Relaxed point defects in ScBiSe3 (Pnma)

Each is one defect in a periodic cell, named by the atoms that it adds and removes. Nearby atoms may have rearranged, and its site needn't be the most stable one. Unless it was free, the lattice is the bulk crystal's, which may come from another functional.

One Se vacancy (Bi12Sc12Se35), relaxed in r2SCAN:
59
Lattice="-9.8958 -4.0001 0 -19.7917 -20.0007 0 -9.8958 -8.0003 13.7548" pbc="T T T"
Sc -28.169 -22.998 0.382
Se -23.046 -18.983 0.412
Se -13.14 -11.012 0.419
Se -3.292 -3.003 0.379
Sc -18.225 -15.01 0.554
Sc -8.34 -6.993 0.553
Se -19.622 -17.072 1.599
Se -9.784 -9.005 1.602
Se -9.731 -4.925 1.604
Bi -25.154 -21.266 2.057
Bi -5.376 -4.726 2.065
Bi -15.254 -12.998 2.152
Se -16.894 -15.105 2.894
Se -16.901 -10.893 2.893
Se -21.898 -19 3.973
Se -11.997 -11.001 3.96
Se -11.997 -7 3.97
Bi -30.095 -25.001 4.796
Bi -20.207 -16.998 4.814
Bi -10.283 -9.004 4.755
Se -24.711 -21.035 5.285
Se -14.798 -12.995 5.3
Se -14.812 -8.974 5.287
Sc -23.265 -19.017 6.344
Sc -13.353 -10.981 6.341
Sc -33.149 -27.005 6.367
Se -28.054 -22.998 6.496
Se -18.159 -15.001 6.503
Se -8.243 -6.999 6.479
Se -11.595 -9.004 7.23
Se -31.403 -25 7.251
Se -21.522 -17 7.255
Sc -26.294 -21.007 7.401
Sc -16.403 -13.011 7.402
Sc -6.503 -4.982 7.396
Se -24.854 -22.999 8.474
Se -24.853 -19.006 8.455
Se -14.956 -10.995 8.455
Bi -9.562 -7.003 8.909
Bi -29.357 -22.997 8.97
Bi -19.462 -14.997 8.953
Se -27.662 -25.004 9.764
Se -27.659 -20.998 9.779
Se -17.764 -12.996 9.77
Se -22.642 -21.003 10.877
Se -22.641 -17.011 10.873
Se -12.742 -8.983 10.888
Bi -14.46 -10.998 11.617
Bi -34.24 -26.992 11.727
Bi -24.329 -19.009 11.733
Se -29.781 -27.006 12.152
Se -29.75 -23.007 12.205
Se -19.882 -14.989 12.227
Sc -31.215 -24.988 13.278
Sc -21.294 -17.023 13.262
Sc -11.418 -8.991 13.287
Se -36.292 -29.035 13.355
Se -26.405 -20.998 13.402
Se -16.504 -12.964 13.359
